Relaxed structures: TlTaF6

In TlTaF6, one Tl atom in 4 was replaced by Zn, Cd or Pb. All runs used one cell of 32 atoms, in which the atoms and the lattice relaxed.

Zn substituting for Tl in TlTaF6 (R-3), 1 in 4, spin-polarized, relaxed in PBEsol (GPAW):
{"group": "R3", "cell": {"a": 12.147, "c": 16.154}, "sites": [["F", "9b", 0.0044, 0.1311, 0.4319], ["F", "9b", 0.0329, 0.6821, 0.7753], ["F", "9b", 0.0586, 0.3844, 0.8869], ["F", "9b", 0.0665, 0.2504, 0.7558], ["F", "9b", 0.0706, 0.8388, 0.9054], ["F", "9b", 0.1297, 0.1271, 0.5689], ["F", "9b", 0.1599, 0.0465, 0.0931], ["F", "9b", 0.1725, 0.6858, 0.9071], ["Ta", "3a", 0, 0, 0.5], ["Ta", "9b", 0.1767, 0.8111, 0.8336], ["Tl", "9b", 0.1669, 0.8263, 0.3417], ["Zn", "3a", 0, 0, 0.0156]]}

Zn substituting for Tl in TlTaF6 (R-3), 1 in 4, spin-polarized, relaxed in r2SCAN (VASP):
{"group": "R3", "cell": {"a": 11.415, "c": 15.283}, "sites": [["F", "9b", 0.0085, 0.8547, 0.2429], ["F", "9b", 0.0086, 0.6318, 0.7793], ["F", "9b", 0.0323, 0.7793, 0.9248], ["F", "9b", 0.04, 0.8905, 0.5604], ["F", "9b", 0.0599, 0.3598, 0.8881], ["F", "9b", 0.1069, 0.223, 0.7636], ["F", "9b", 0.1467, 0.0191, 0.4141], ["F", "9b", 0.1668, 0.0539, 0.0863], ["Ta", "3a", 0, 0, 0.4839], ["Ta", "9b", 0.1526, 0.7799, 0.8395], ["Tl", "9b", 0.1768, 0.3755, 0.3444], ["Zn", "3a", 0, 0, 0.0002]]}

Cd substituting for Tl in TlTaF6 (R-3), 1 in 4, spin-polarized, relaxed in PBEsol (GPAW):
{"group": "R-3", "cell": {"a": 12.104, "c": 16.463}, "sites": [["Cd", "3a", 0, 0, 0], ["F", "18f", 0.0052, 0.1315, 0.4326], ["F", "18f", 0.0146, 0.7038, 0.7825], ["F", "18f", 0.0431, 0.213, 0.7594], ["F", "18f", 0.0656, 0.8678, 0.9079], ["Ta", "3b", 0, 0, 0.5], ["Ta", "9d", 0, 0.5, 0.5], ["Tl", "9e", 0, 0.5, 0]]}

Pb substituting for Tl in TlTaF6 (R-3), 1 in 4, spin-polarized, relaxed in PBEsol (GPAW):
{"group": "R-3", "cell": {"a": 11.753, "c": 16.398}, "sites": [["F", "18f", 0.0087, 0.8718, 0.5678], ["F", "18f", 0.0091, 0.6506, 0.4476], ["F", "18f", 0.0454, 0.2026, 0.7593], ["F", "18f", 0.055, 0.861, 0.9101], ["Pb", "3a", 0, 0, 0], ["Ta", "3b", 0, 0, 0.5], ["Ta", "9d", 0, 0.5, 0.5], ["Tl", "9e", 0, 0.5, 0]]}

Pb substituting for Tl in TlTaF6 (R-3), 1 in 4, spin-polarized, relaxed in r2SCAN (VASP):
{"group": "R-3", "cell": {"a": 11.019, "c": 16.543}, "sites": [["F", "18f", 0.002, 0.3093, 0.8885], ["F", "18f", 0.0294, 0.835, 0.9082], ["F", "18f", 0.0301, 0.8763, 0.5674], ["F", "18f", 0.0544, 0.1862, 0.7591], ["Pb", "3a", 0, 0, 0], ["Ta", "3b", 0, 0, 0.5], ["Ta", "9d", 0, 0.5, 0.5], ["Tl", "9e", 0, 0.5, 0]]}
